Relaxed surfaces of Ta14AuS2 (R-3)

Miller indices refer to the conventional cell with roughly a = 7.4 Å, c = 18.3 Å. A slab's termination, or an adsorbate's site, needn't be the most stable one. Unless it was free, the lattice is the bulk crystal's, which may come from another functional.

A (21-31) slab (5 Au, 10 S and 70 Ta atoms), relaxed in r2SCAN:
85
Lattice="7.4839 0 0 -3.6016 16.2565 0 0 0 26.7181" pbc="T T F"
S 0.392 7.142 6.558
Ta 1.165 16.025 7.834
S 0.741 2.001 8.078
Ta -0.755 5.596 8.14
Ta 2.039 6.41 8.199
Ta -0.068 8.69 8.435
Ta -3.449 15.909 8.456
Ta 3.118 1.623 8.645
Au 3.948 4.393 8.63
Ta 2.08 11.06 8.62
Ta -0.465 11.875 8.563
Ta 4.57 12.951 8.782
Ta 4.907 7.216 8.936
Ta 5.985 2.503 9.017
Ta 1.946 13.851 9.097
Ta 1.06 4.074 9.527
Ta -0.891 14.959 9.609
Ta 2.615 8.627 9.669
Ta 5.084 10.228 9.693
Ta 5.45 0.278 10.427
S 0.779 12.324 10.631
Ta 0.933 1.054 10.717
Ta 5.839 4.991 10.742
Ta 0.533 6.885 10.804
Ta 3.082 5.939 10.852
Ta 0.293 9.961 10.863
Ta 3.544 2.782 11.007
Au 3.893 14.56 11.018
Ta 3.096 11.656 11.119
S 3.214 0.345 11.437
Ta 5.487 8.024 11.421
Ta -1.496 12.68 11.424
Ta 6.42 2.614 11.909
Ta 1.074 14.315 12.043
Ta 1.258 4.261 12.283
Ta 2.778 8.884 12.317
S 4.427 6.358 12.888
Ta -1.955 10.545 12.903
Ta -1.607 15.242 13.064
Ta 0.931 11.429 13.214
Ta 3.24 16.207 13.204
Ta 4.094 3.974 13.275
Au 0.094 8.569 13.359
Ta 3.578 13.165 13.443
Ta 4.431 0.932 13.514
Ta -0.743 5.71 13.504
Ta 1.794 1.897 13.654
Ta 2.142 6.594 13.815
S 3.244 10.781 13.83
Ta 4.893 8.255 14.401
Ta -1.071 12.878 14.435
Ta 6.597 2.824 14.675
Ta 1.252 14.525 14.809
S 0.574 0.537 15.281
Ta 1.683 4.459 15.294
Ta 2.184 9.115 15.297
Ta 4.575 5.483 15.599
Au 3.779 2.579 15.7
Ta 4.127 14.357 15.711
Ta -0.106 7.178 15.855
Ta -0.346 10.254 15.914
Ta 4.589 11.2 15.866
Ta 1.832 12.148 15.976
Ta -0.746 16.085 16.001
S -0.592 4.815 16.087
Ta 5.823 0.604 16.291
Ta 2.588 6.911 17.025
Ta 5.056 8.512 17.049
Ta 1.078 2.18 17.109
Ta -0.872 13.065 17.192
Ta 5.725 3.288 17.621
Ta 1.686 14.635 17.701
Ta 2.764 9.923 17.782
Ta 3.101 4.188 17.936
Ta 5.591 6.079 18.098
Au 3.723 12.746 18.088
Ta -2.931 15.516 18.073
Ta 0.652 5.264 18.155
Ta 3.636 1.23 18.262
Ta 0.255 8.449 18.283
Ta -1.851 10.729 18.519
Ta 0.942 11.542 18.578
S -0.554 15.138 18.64
Ta 6.506 1.114 18.884
S -0.205 9.997 20.16

A (20-25) slab (5 Au, 10 S and 70 Ta atoms), relaxed in r2SCAN:
85
Lattice="7.437 0 0 -3.7185 16.2947 0 0 0 27.1816" pbc="T T F"
Ta -1.939 9.665 7.663
S -0.657 14.833 8.132
S 4.341 4.947 8.244
Ta 2.097 6.109 8.476
Ta -0.562 4.789 8.577
Ta 3.691 11.795 8.614
Ta -1.172 12.544 8.664
Au 0.065 1.605 8.825
Ta 4.854 2.618 8.837
Ta 2.827 9.011 8.925
Ta 0.786 10.746 8.859
Ta 2.779 0.803 9.001
Ta 0.093 8 9.028
Ta -3.104 14.902 9.021
Ta 4.946 7.184 9.149
Ta 1.731 13.528 9.454
Ta 1.901 3.664 9.763
Ta 5.499 0.101 10.245
Ta -1.863 10.146 10.152
Ta -0.642 14.89 10.797
Ta 0.018 5.83 10.923
Ta 6.524 3.028 11.047
Ta 4.568 4.864 10.96
Ta 2.576 6.824 11.057
Ta -2.779 12.969 11.144
S 3.714 8.989 11.194
Ta 2.67 11.196 11.3
Au -0.044 12.008 11.288
S 3.671 15.236 11.325
Ta 1.187 1.082 11.396
Ta 3.788 1.966 11.364
Ta 0.656 9.165 11.485
Ta 5.597 7.622 11.967
Ta 1.804 13.961 12.28
Ta 1.927 4.112 12.411
Ta -1.917 10.477 12.948
Ta 6.303 0.716 13.254
S 0.011 2.887 13.319
Ta 0.014 16.038 13.282
Ta 2.914 8.89 13.497
Ta -0.966 5.149 13.587
Au 3.718 6.026 13.591
Ta 0.966 6.903 13.594
Ta -0.921 13.27 13.627
Ta -2.797 15.077 13.554
Ta 4.523 3.161 13.684
S -0.011 9.165 13.862
Ta 1.134 11.335 13.928
Ta 3.704 12.308 13.9
Ta 1.917 1.575 14.233
Ta 5.51 7.94 14.771
Ta 1.915 14.386 14.902
Ta 1.84 4.43 15.214
Ta -0.656 2.887 15.697
Ta 3.649 10.086 15.817
Ta -1.187 10.969 15.786
Au 0.044 0.044 15.893
Ta 4.767 0.856 15.881
S 0.048 13.111 15.857
S 3.723 3.063 15.987
Ta -0.94 15.378 16.038
Ta 4.861 5.228 16.124
Ta 0.913 9.024 16.135
Ta 2.869 7.188 16.222
Ta -0.018 6.222 16.258
Ta 4.361 13.456 16.385
Ta 1.938 11.951 16.936
Ta 1.863 1.906 17.029
Ta -1.901 8.388 17.419
Ta 1.988 14.818 17.728
Ta 2.491 4.868 18.033
Ta -0.093 4.052 18.154
Ta 4.658 11.249 18.181
Ta -0.615 13.445 18.161
Ta 6.651 1.306 18.322
Ta 4.61 3.041 18.257
Ta 2.583 9.434 18.345
Au -0.065 10.447 18.356
Ta -2.546 15.803 18.517
Ta 3.746 0.257 18.568
Ta 0.562 7.263 18.605
Ta 5.34 5.943 18.706
S 3.096 7.105 18.938
S -3.061 13.514 19.049
Ta 1.939 2.386 19.518

A (10-11) slab (2 Au, 4 S and 28 Ta atoms), relaxed in r2SCAN with the first 14 atoms held:
34
Lattice="7.437 0 0 -3.7185 6.4948 0 0 0 26.4274" pbc="T T F"
Ta -2.795 6.287 11.076
Ta 3.718 0.791 11.228
Ta 6.308 1.664 11.587
Ta 1.911 5.139 12.019
S 0 3.664 12.497
Ta 1.881 2.095 12.815
Ta 4.47 3.754 12.899
Ta -0.987 5.667 13.529
Au 0 0 13.78
Ta 4.706 0.827 14.031
Ta -0.752 2.741 14.661
Ta 1.838 4.4 14.744
S 3.718 2.831 15.063
Ta 1.808 1.356 15.54
Ta 2.799 3.307 7.779
Au 0.122 4.356 7.873
Ta -2.621 4.948 8.186
S 0.283 0.674 8.643
Ta 3.002 0.648 8.673
Ta 5.589 2.14 8.81
Ta 1.978 5.804 9.377
Ta 1.176 2.635 9.911
Ta 3.739 3.494 10.328
Ta -0.917 4.555 10.42
Ta -2.595 4.857 15.857
Ta 0.007 5.709 16.317
Ta 6.591 0.18 16.686
Ta 4.615 1.947 17.169
Ta -0.111 2.99 17.341
Ta 2.518 3.776 17.449
Ta 2.01 0.802 18.077
Ta -2.18 4.588 18.494
Ta 0.539 5.58 18.824
S 3.015 5.551 19.13

A (11-26) slab (5 Au, 10 S and 70 Ta atoms), relaxed in r2SCAN with the first 32 atoms held:
85
Lattice="10.5507 0 0 -5.2422 11.7663 0 0 0 26.1226" pbc="T T F"
S 8.362 1.375 10.947
Ta 3.581 6.256 10.901
Ta -0.03 2.575 10.975
Au 0.066 9.431 11.577
Ta 5.405 4.52 12.18
S 7.564 5.72 12.208
Ta 1.794 0.84 12.254
Ta 2.814 8.991 12.631
Ta 4.218 11.729 12.649
Ta 2.189 3.885 12.744
Ta 0.887 6.928 12.703
Ta -4.352 9.813 12.716
Ta 4.485 1.998 12.804
Ta -0.755 4.883 12.817
Ta -2.056 7.926 12.776
Ta 6.465 0.082 12.871
Ta 7.869 2.819 12.889
S 3.119 6.09 13.312
Ta 5.278 7.291 13.34
Ta -1.661 10.971 13.266
Au 0.066 2.38 13.942
Ta 0.163 9.235 14.545
Ta 7.102 5.555 14.619
S 2.322 10.436 14.573
Ta 2.814 1.94 14.996
Ta 4.218 4.678 15.014
Ta 8.494 0.875 15.141
Ta 6.199 2.762 15.081
Ta -3.053 8.6 15.109
Ta -4.355 11.643 15.068
Ta -0.757 6.714 15.169
Ta 4.554 9.598 15.182
S -1.942 8.493 6.898
S 2.367 7.422 7.221
Ta 6.989 3.158 7.716
Ta -0.027 7.012 7.74
Ta -2.355 11.404 7.921
Ta 7.691 6.239 8.048
Ta 6.124 0.348 8.054
Ta 4.119 2.188 8.088
Ta -0.808 4.374 8.133
Ta 1.209 2.536 8.232
Ta 2.581 5.067 8.201
Ta 3.538 10.165 8.154
Ta 4.531 7.222 8.324
Ta -3.977 9.045 8.331
Ta 8.853 1.56 8.576
Ta -0.412 9.64 8.763
Au 5.325 4.747 9.15
Ta -5.073 11.537 9.664
S 2.26 1.034 9.827
Ta 1.78 7.941 9.759
Ta -1.142 7.087 10.241
Ta 8.085 4.271 10.262
Ta 0.881 5.129 10.299
Ta 2.209 10.942 10.289
Ta 6.137 2.196 10.353
Ta 3.203 3.227 10.433
Ta 4.464 0.178 10.49
Ta 6.509 7.115 10.504
Ta 4.521 9.06 10.482
Ta -2.658 9.802 10.595
Ta 1.274 4.734 15.259
Ta 2.602 7.524 15.266
Ta 5.3 0.23 15.636
Ta -1.629 3.893 15.732
S -2.126 10.835 15.692
Au 5.367 7.067 16.381
Ta 0.469 2.187 16.785
Ta 1.853 10.236 16.96
Ta 6.151 4.611 17.228
Ta 4.229 2.703 17.276
Ta -2.405 6.724 17.32
Ta -1.102 9.302 17.296
Ta 7.516 1.861 17.417
Ta 0.924 7.422 17.38
Ta 3.01 5.516 17.451
Ta -4 9.601 17.469
Ta 4.561 11.491 17.469
Ta 2.475 0.436 17.614
Ta 0.183 4.787 17.774
Ta 3.677 8.62 17.815
Au 5.286 0.21 18.329
S 8.328 4.308 18.278
S 2.116 3.289 18.586

A (01-12) slab (2 Au, 4 S and 28 Ta atoms), relaxed in r2SCAN with the first 14 atoms held:
34
Lattice="7.437 0 0 0 7.4839 0 0 0 24.8432" pbc="T T F"
Ta 4.847 1.036 10.907
Au 3.718 3.789 10.979
Ta 2.59 6.541 11.052
Ta 0 1.255 11.825
Ta 0.987 4.067 11.798
Ta 5.599 5.794 12.118
Ta 2.795 1.714 12.725
Ta 5.526 3.15 13.108
S 3.718 6.968 13.207
Ta 0.752 6.694 13.514
Ta 2.967 4.672 13.72
S 0 4.398 14.027
Ta 5.629 0.732 14.126
Ta 0.923 2.169 14.509
S 6.868 3.134 7.466
Ta 6.791 5.533 7.698
Ta 1.773 7.02 8.198
S 3.987 0.782 8.386
Ta 4.429 3.195 8.384
Ta 6.743 0.943 8.549
Ta 1.797 4.455 8.91
Ta 4.648 5.985 9.223
Ta 1.944 1.758 9.83
Ta 6.474 3.518 10.07
Ta 7.412 6.367 10.233
Ta 5.518 5.528 15.169
Ta 2.793 7.307 15.443
Ta 3.683 2.693 15.513
Au 0.051 0.027 16.217
Ta 6.324 2.932 16.231
Ta 1.093 4.799 16.17
Ta 4.88 0.446 16.876
Ta 3.612 5.076 16.919
Ta 1.599 2.116 17.137

A (3-2-12) slab (5 Au, 10 S and 70 Ta atoms), relaxed in r2SCAN:
85
Lattice="10.5507 0 0 5.1758 11.8253 0 0 0 26.7036" pbc="T T F"
S 8.843 3.389 7.394
Ta 9.35 9.438 7.821
Ta 7.778 1.201 8.088
Ta 4.433 1.212 8.371
Ta 4.449 3.92 8.415
Ta 10.796 4.615 8.361
Ta 8.54 6.969 8.352
Ta 13.729 10.08 8.541
Au 10.591 0.141 8.757
Ta 1.827 2.444 8.811
Ta 5.337 6.649 9
Ta 11.352 7.685 9.012
Ta 11.255 10.872 9.045
Ta 7.401 4.588 9.084
S 7.216 8.811 9.128
Ta 7.994 11.21 9.577
S 13.797 7.87 9.697
Ta 9.486 2.564 9.793
Ta 2.587 5.359 9.922
Ta 6.335 2.213 10.108
Ta 9.707 5.803 10.515
Ta 5.261 9.537 10.492
Ta 9.568 8.815 10.648
Ta 13.619 11.822 10.657
Ta 3.491 2.459 10.836
Au 5.251 4.729 11.047
Ta 6.998 7.017 11.093
Ta 0.898 0.575 11.335
Ta 11.444 3.619 11.321
Ta 12.596 9.477 11.37
Ta 10.35 11.657 11.484
Ta 7.984 4.199 12.015
Ta 4.051 7.263 12.074
S 7.546 1.78 12.176
Ta 11.618 6.956 12.156
S 3.073 0.631 12.433
Ta 7.738 10.034 12.399
Ta 3.128 4.673 12.904
Ta 5.311 2.469 13.002
Ta 14.942 10.575 12.989
Ta 9.788 1.684 13.051
Ta 8.725 7.201 13.089
Au 10.484 9.443 13.352
Ta 12.244 11.684 13.614
Ta 10.482 4.591 13.701
Ta 6.005 5.376 13.653
Ta 6.027 8.31 13.715
Ta 2.114 2.387 13.8
S 12.72 6.428 14.271
Ta 13.231 8.851 14.305
Ta 4.175 0.104 14.547
S 8.247 5.28 14.527
Ta 6.367 11.622 14.629
Ta 7.809 2.861 14.689
Ta 10.619 7.228 15.22
Ta 8.372 9.409 15.334
Ta 4.349 3.441 15.382
Ta 4.344 6.485 15.368
Ta 8.795 0.043 15.611
Au 10.542 2.331 15.656
Ta 12.302 4.601 15.868
Ta 7.349 7.063 16.046
Ta 11.401 10.07 16.056
Ta 6.086 1.257 16.188
Ta 5.157 9.348 16.211
Ta 9.458 4.847 16.596
Ta 2.655 1.7 16.782
Ta 6.307 4.496 16.911
S 7.172 11.016 17.007
Ta 12.975 7.675 17.127
Ta 8.392 2.472 17.62
S 13.753 10.074 17.576
Ta 10.456 0.41 17.704
Ta 9.714 8.013 17.658
Ta 9.616 11.2 17.692
Ta 3.415 4.616 17.892
Au 5.202 6.919 17.947
Ta 7.239 8.805 18.162
Ta 4.997 2.445 18.343
Ta 11.344 3.14 18.289
Ta 11.36 5.848 18.333
Ta 7.253 0.091 18.351
Ta 8.015 5.859 18.615
Ta 11.618 9.447 18.883
S 6.95 3.671 19.309

A (2-1-16) slab (5 Au, 10 S and 70 Ta atoms), relaxed in r2SCAN:
85
Lattice="10.5507 0 0 -5.2422 11.7663 0 0 0 26.6365" pbc="T T F"
Ta 6.025 2.646 7.657
S 2.639 9.772 7.71
Ta 2.819 3.356 8.217
Ta 4.482 11.351 8.293
Ta 8.241 4.108 8.457
Ta 2.208 0.446 8.648
Au 0.002 2.315 8.61
S 2.944 5.869 8.573
Ta 0.953 8.244 8.634
Ta 5.316 5.023 8.733
Ta 7.068 7.351 8.687
Ta -1.674 9.327 8.835
Ta 0.41 11.164 8.822
Ta 4.145 8.083 8.968
Ta 7.833 1.461 9.288
Ta 0.812 4.981 9.298
Ta 4.498 1.908 9.688
Ta 6.158 9.775 9.789
S 7.585 5.591 10.275
Ta -0.858 6.782 10.333
Ta 2.774 10.323 10.303
Ta 1.777 2.622 10.812
Ta -0.004 0.377 10.859
Ta 6.381 3.533 10.857
Ta 2.169 7.416 10.918
Ta -2.029 11.351 10.902
Ta -1.179 3.578 11.012
Ta 3.524 4.621 10.964
Ta 5.516 6.673 11.134
Au 0.081 9.387 11.079
Ta 6.163 0.323 11.6
Ta -2.685 8.506 11.596
S 8.416 1.385 11.651
Ta 4.472 9.058 12.073
Ta 0.855 5.068 12.158
S 2.222 1.031 12.634
Ta 4.469 2.04 12.698
Ta -2.497 5.673 12.713
Ta -0.006 7.455 13.227
Ta 1.814 9.636 13.226
Ta -4.098 10.644 13.181
Au 5.309 4.715 13.318
Ta 3.186 6.644 13.252
Ta 0.072 1.975 13.409
Ta 7.431 2.787 13.384
Ta 3.561 11.561 13.411
Ta -1.077 10.553 13.455
Ta 2.563 3.758 13.923
Ta 6.148 7.391 13.938
S -2.155 8.4 14.003
Ta -0.788 4.363 14.478
Ta 6.145 0.372 14.563
Ta 2.751 0.925 15.041
S 2.201 8.046 14.985
Ta 4.454 9.108 15.036
Ta 5.102 2.758 15.503
Au -0.015 0.044 15.558
Ta 1.245 5.853 15.624
Ta 8.448 2.015 15.719
Ta 7.094 4.81 15.672
Ta -3.147 9.846 15.734
Ta 4.237 5.898 15.779
Ta -1.711 6.809 15.825
Ta 0.07 9.054 15.777
Ta 0.924 2.648 16.303
Ta 2.601 10.874 16.334
S 3.032 3.84 16.362
Ta -0.784 11.423 16.847
Ta 6.119 7.522 16.948
Ta -0.746 4.45 17.339
Ta 2.784 7.969 17.349
Ta 6.472 1.348 17.668
Ta 1.74 0.103 17.801
Ta 4.965 10.033 17.814
Ta 3.549 2.08 17.95
Ta 5.301 4.408 17.904
Ta 9.664 1.187 18.002
Au 0.064 7.115 18.027
Ta -2.141 8.985 17.988
S 7.673 3.562 18.064
Ta 2.377 5.322 18.179
Ta 0.893 9.846 18.344
Ta 7.798 6.075 18.42
S 2.736 11.425 18.926
Ta 4.592 6.785 18.98

A (2-1-13) slab (4 Au, 8 S and 56 Ta atoms), relaxed in r2SCAN with the first 26 atoms held:
68
Lattice="7.4839 0 0 3.6952 12.3399 0 0 0 27.1997" pbc="T T F"
Ta 4.579 3.766 11.235
Ta 2.075 1.581 11.396
S 6.875 4.665 11.378
Ta 5.7 6.83 11.558
Ta 9.174 11.126 12.045
S 4.304 0.952 12.226
Ta 1.62 4.036 12.208
Ta 6.601 1.851 12.368
Ta 6.229 9.34 12.567
Ta 4.334 11.615 12.909
Ta 8.427 6.668 12.974
Ta 3.417 8.436 12.964
Au 3.695 5.617 13.391
Ta 3.974 2.798 13.819
Ta 6.447 4.565 13.808
Ta 6.751 11.958 13.874
Ta 1.161 1.893 14.216
Ta 8.274 9.382 14.415
Ta 5.77 7.198 14.575
S 3.086 10.281 14.557
Ta 5.7 0.107 14.737
Ta 1.69 4.403 15.225
S 7.999 6.569 15.405
Ta 5.315 9.652 15.387
Ta 2.812 7.468 15.547
Ta 6.229 2.617 15.746
Ta 7.89 3.934 7.594
Ta 6.752 0.854 7.69
Ta 2.849 5.668 7.733
Ta 5.093 3.028 7.898
S 6.679 10.839 7.955
Ta 4.217 10.682 8.124
Ta 9.422 8.236 8.394
Ta 1.935 0.949 8.518
S 4.266 7.668 8.472
Ta 5.433 5.456 8.964
Ta 8.941 10.839 9.04
Ta 2.616 3.619 9.328
Ta 6.427 8.612 9.261
Ta 8.117 6.005 9.663
Ta 4.712 1.135 9.836
Ta 7.285 2.825 9.801
Au 11.088 12.33 10.319
Ta 6.361 11.249 10.544
Ta 3.093 6.405 10.626
Ta 3.92 9.467 10.551
Ta 8.575 8.624 11
Ta 3.454 1.768 16.229
Ta 4.26 4.827 16.179
Ta 4.709 12.315 16.226
Au 7.471 11.243 16.476
Ta 10.156 10.088 16.94
Ta 6.712 5.253 17.015
Ta 7.596 8.413 16.979
Ta 0.939 2.615 17.537
Ta 4.767 7.639 17.458
Ta 5.93 0.372 17.732
Ta 1.941 5.764 17.869
Ta 5.464 10.27 18.283
Ta 5.447 2.949 18.409
S 3.117 3.504 18.393
Ta 3.16 0.602 18.656
S 0.702 0.368 18.813
Ta 9.774 8.196 18.912
Ta 4.501 5.55 19.058
Ta 8.108 10.375 19.109
Ta 6.905 7.487 19.264
Au 7.276 4.703 19.592

A (0001) slab (2 Au, 4 S and 28 Ta atoms), relaxed in r2SCAN:
34
Lattice="7.437 0 0 -3.7185 6.4406 0 0 0 25.6211" pbc="T T F"
S 3.718 2.147 7.255
Ta 0.663 1.597 7.648
Ta -2.667 5.068 7.648
Ta 2.004 6.216 7.648
Ta 0 4.294 8.216
Ta 2.735 0.552 8.979
Ta 5.591 2.093 8.979
Ta 2.829 3.796 8.979
Au 0 0 9.94
Ta 0.921 2.64 10.409
Ta -1.893 4.323 10.409
Ta 0.972 5.919 10.409
Ta 3.718 2.147 11.3
S 0 4.294 12.016
Ta 1.926 0.209 12.066
Ta 6.293 1.564 12.066
Ta 2.936 4.668 12.066
S 0 0 13.605
Ta 1.144 2.73 13.555
Ta -1.926 4.085 13.555
Ta 0.782 6.066 13.555
Ta 3.718 2.147 14.321
Ta -0.921 1.654 15.212
Ta 2.747 4.816 15.212
Ta -1.826 6.412 15.212
Au 0 4.294 15.681
Ta 4.608 0.498 16.642
Ta 1.846 2.201 16.642
Ta 4.702 3.741 16.642
Ta 0 0 17.405
Ta -0.663 2.697 17.973
Ta 1.714 4.518 17.973
Ta -1.051 5.666 17.973
S 3.718 2.147 18.367

A (21-31) slab (5 Au, 10 S and 70 Ta atoms), relaxed in r2SCAN:
85
Lattice="7.4839 0 0 -3.6016 16.2565 0 0 0 27.2147" pbc="T T F"
Ta 4.681 11.445 7.787
Ta 4.764 1.466 8.086
S 0.677 3.702 8.322
Ta 2.165 8.165 8.463
Ta 0.152 1.319 8.718
Au 3.861 6.006 8.849
Ta -0.189 10.589 8.844
Ta 2.215 12.783 8.829
Ta -0.536 13.521 8.77
Ta 3.045 3.258 8.883
S -0.2 7.854 8.855
Ta 5.007 8.891 9
Ta -2.944 14.507 9.022
Ta 5.901 4.094 9.228
Ta 1.936 15.573 9.323
Ta 1.051 5.764 9.721
Ta 2.754 10.355 9.792
Ta 2.693 0.376 9.861
Ta -2.403 11.974 10.267
Ta 5.434 1.94 10.711
Ta 5.912 6.646 10.734
S 0.731 14.047 10.802
Ta 0.912 2.758 10.979
Ta 3.152 7.649 11.035
Ta 3.513 4.466 11.219
Ta 0.674 8.624 11.218
Ta 0.353 11.68 11.188
Au -3.574 16.244 11.266
Ta 3.021 13.429 11.43
Ta -1.925 9.631 11.625
S 3.195 2.043 11.69
Ta -1.477 14.421 11.753
Ta 6.387 4.34 12.12
Ta 1.094 15.976 12.32
Ta 1.253 5.935 12.467
Ta 2.838 10.571 12.541
S 4.39 8.104 13.129
Ta -1.941 12.244 13.186
Ta 1.998 0.683 13.336
Ta 6.844 1.654 13.453
Ta 4.088 5.683 13.469
Ta -0.771 7.416 13.643
Au 0.094 10.271 13.607
Ta 0.958 13.125 13.571
Ta 3.583 14.858 13.745
Ta 4.429 2.631 13.762
Ta 1.791 3.602 13.878
Ta 2.128 8.297 14.029
S 3.281 12.437 14.085
Ta 4.833 9.97 14.674
Ta -1.066 14.606 14.747
Ta -0.906 4.565 14.895
Ta 1.284 16.201 15.094
S 0.594 2.242 15.525
Ta 1.664 6.12 15.462
Ta 2.112 10.91 15.59
Ta 4.65 7.112 15.784
Au 3.761 4.297 15.949
Ta -0.166 8.861 16.027
Ta -0.487 11.917 15.996
Ta -3.325 16.075 15.996
Ta 2.877 1.527 16.236
Ta 4.519 12.893 16.18
S -0.544 6.494 16.413
Ta 5.839 2.345 16.503
Ta 1.759 13.895 16.481
Ta 2.59 8.568 16.947
Ta 1.095 3.909 17.354
Ta 4.917 10.186 17.422
Ta -0.864 14.777 17.494
Ta 5.735 4.969 17.891
Ta 5.372 0.19 17.987
Ta 3.131 6.035 18.193
Ta 2.664 11.65 18.214
Ta 0.744 1.027 18.332
Ta 0.723 7.02 18.445
Ta 5.456 7.758 18.386
Ta 0.376 9.952 18.371
S 0.387 12.687 18.359
Au 3.81 14.535 18.365
Ta 3.637 2.966 18.497
Ta -1.978 12.376 18.752
S 3.112 0.583 18.893
Ta 6.509 2.819 19.129
Ta 2.99 9.097 19.427

A (3-1-21) slab (5 Au, 10 S and 70 Ta atoms), relaxed in r2SCAN with the first 28 atoms held:
85
Lattice="7.4839 0 0 -3.6016 16.2565 0 0 0 26.5338" pbc="T T F"
S -0.515 8.154 11.334
Ta 0.372 12.144 11.411
Au 3.789 5.986 11.844
Ta 3.604 16.084 12.277
S 0.609 3.818 12.353
Ta -1.912 10.433 12.687
Ta 4.95 1.674 12.857
Ta 0.977 14.467 12.899
Ta 1.036 6.174 12.96
Ta 0.732 9.486 12.984
Ta -1.981 13.46 12.959
Ta 5.864 4.497 13.142
Ta 3.15 8.471 13.117
Ta 2.846 11.784 13.142
Ta 2.534 0.027 13.244
Ta 2.905 3.49 13.203
Ta 5.794 7.525 13.414
S 3.273 14.14 13.748
Ta 0.279 1.873 13.825
Au 0.094 11.972 14.257
Ta 3.51 5.814 14.69
S 4.398 9.803 14.767
Ta 5.479 0.162 15.1
Ta 0.883 4.197 15.312
Ta 1.255 7.66 15.27
Ta 5.409 3.19 15.372
Ta -2.659 12.16 15.373
Ta -2.963 15.472 15.398
Ta 3.406 3.935 7.675
S 4.456 8.225 7.688
Ta 1.289 5.9 8.081
Ta 4.802 10.629 8.133
Ta 1.93 14.812 8.075
Ta 5.661 1.714 8.168
Ta -2.991 13.588 8.27
Ta 1 2.629 8.421
Ta 6.303 4.385 8.368
Ta 2.147 8.956 8.38
Ta -0.56 12.759 8.419
Ta -0.661 15.687 8.385
Ta -0.76 7.669 8.613
Ta 2.184 11.963 8.732
S 3.335 1.811 8.888
Ta 3.96 6.152 8.98
Au -3.482 16.243 9.281
Ta -0.207 10.131 9.779
S 0.736 14.09 10.031
Ta 1.713 4.54 10.325
Ta 4.754 0.241 10.507
Ta 4.354 3.473 10.54
Ta 1.717 7.535 10.529
Ta 4.66 8.484 10.468
Ta -2.463 11.907 10.469
Ta 6.82 2.484 10.707
Ta -0.979 5.796 10.699
Ta 2.647 10.327 10.801
Ta 3.028 13.781 10.839
Ta -1.479 14.768 10.758
Ta 2.042 1.539 11.04
Ta 2.763 1.431 15.602
Ta -1.129 6.053 15.647
Ta 2.157 10.434 15.572
Ta -0.495 14.483 15.55
Ta -0.789 9.478 15.653
Ta 2.148 13.424 15.773
S 3.177 3.834 16.055
Ta 4.112 7.862 16.21
Au -0.087 1.714 16.847
Ta -0.095 11.819 17.12
S 0.56 16.112 17.208
Ta 1.684 6.048 17.438
Ta 4.615 10.309 17.513
Ta 4.556 2.234 17.731
Ta 4.431 5.154 17.7
Ta -2.416 13.561 17.724
Ta 2.902 15.318 17.712
Ta 1.677 9.046 17.769
Ta -0.584 4.346 17.859
Ta 1.992 3.159 18.046
Ta -0.874 7.3 18.006
Ta 2.581 12.073 18.03
Ta -1.758 16.233 17.951
S -0.594 9.744 18.386
Ta 0.463 14.023 18.446
Au 3.823 7.63 18.853

A (01-11) slab (6 Au, 12 S and 84 Ta atoms), relaxed in r2SCAN:
102
Lattice="7.437 0 0 -3.7185 19.4843 0 0 0 26.5168" pbc="T T F"
S 4.352 0.603 7.536
S 0.484 3.38 7.616
Ta -1.053 11.349 7.732
Ta 0.247 17.435 7.87
Ta 2.225 9.855 7.992
Ta 4.538 6.614 8.095
Ta 2.318 14.856 8.094
Ta 4.048 3.172 8.197
Ta 1.82 5.388 8.165
Au 3.766 12.261 8.235
Ta 6.417 1.691 8.627
Ta -0.164 7.358 8.639
Ta 3.064 17.805 8.574
Ta 2.098 0.467 8.694
Ta -1.358 14.341 8.703
Ta 4.901 9.42 8.99
Ta 0.953 12.59 8.97
Ta 6.396 4.619 9.264
S 4.17 15.735 9.351
Ta 1.842 2.943 9.743
Ta 2.519 7.734 9.719
Ta 0.119 9.961 9.717
Ta 0.652 15.777 9.93
Ta -1.737 17.563 9.916
Ta 1.006 18.917 9.954
Au 3.71 5.121 10.322
Ta -1.872 12.199 10.429
Ta 2.849 10.726 10.526
Ta 0.003 0.173 10.618
Ta 2.975 13.835 10.607
Ta 5.612 7.286 10.748
Ta 4.767 2.417 10.787
Ta 0.917 5.561 10.92
S -0.012 13.639 11.019
Ta 2.809 16.807 11.351
Ta 2.614 0.583 11.52
Ta -1.936 15.143 11.533
S 3.769 8.716 11.643
Ta -0.038 2.906 11.658
Ta 0.711 8.562 11.985
Ta -1.805 10.188 12.141
Ta 0.918 11.665 12.101
Au 0.027 17.38 12.188
Ta 5.535 5.033 12.437
Ta 2.819 3.562 12.513
Ta 5.646 0.086 12.723
Ta 2.977 6.633 12.665
Ta 3.699 12.351 12.81
Ta 1.151 14.678 12.914
Ta -2.709 17.846 12.86
S -0.06 6.5 13.02
S 3.778 1.522 13.497
Ta -1.151 12.829 13.603
Ta 2.709 9.66 13.657
Ta 3.738 15.155 13.707
Ta 5.509 7.936 13.793
Ta 0.741 1.389 13.852
Ta 0.9 4.46 14.004
Ta 5.621 2.989 14.079
Au -0.027 10.126 14.329
Ta -0.918 15.841 14.415
Ta 1.805 17.318 14.376
Ta -0.711 18.944 14.531
Ta 3.756 5.116 14.859
S 3.668 18.79 14.873
Ta 1.104 7.439 14.997
Ta 1.936 12.363 14.984
Ta 4.628 10.7 15.166
S 0.012 13.867 15.498
Ta 2.802 2.461 15.597
Ta -1.049 5.605 15.73
Ta 5.543 0.736 15.769
Ta 3.715 7.849 15.899
Ta 4.462 13.671 15.91
Ta -2.849 16.78 15.99
Ta 1.872 15.307 16.088
Au 0.008 2.901 16.195
Ta -1.006 8.589 16.563
Ta 1.737 9.943 16.601
Ta -0.652 11.729 16.586
Ta 1.2 0.288 16.798
Ta 1.877 5.079 16.774
Ta -0.119 17.545 16.799
S 3.267 11.772 17.166
Ta 4.759 3.403 17.253
Ta -0.953 14.917 17.546
Ta 2.536 18.086 17.526
Ta 1.62 7.555 17.823
Ta 1.358 13.166 17.813
Ta 3.883 0.664 17.878
Ta 4.738 6.331 17.889
Ta 4.373 9.701 17.943
Ta -0.33 4.85 18.32
Au 3.671 15.245 18.281
Ta 6.617 1.408 18.422
Ta 1.898 2.634 18.352
Ta -2.318 12.65 18.423
Ta -2.225 17.651 18.525
Ta -0.247 10.072 18.647
Ta 1.053 16.157 18.785
S 3.234 4.642 18.901
S -0.634 7.419 18.98
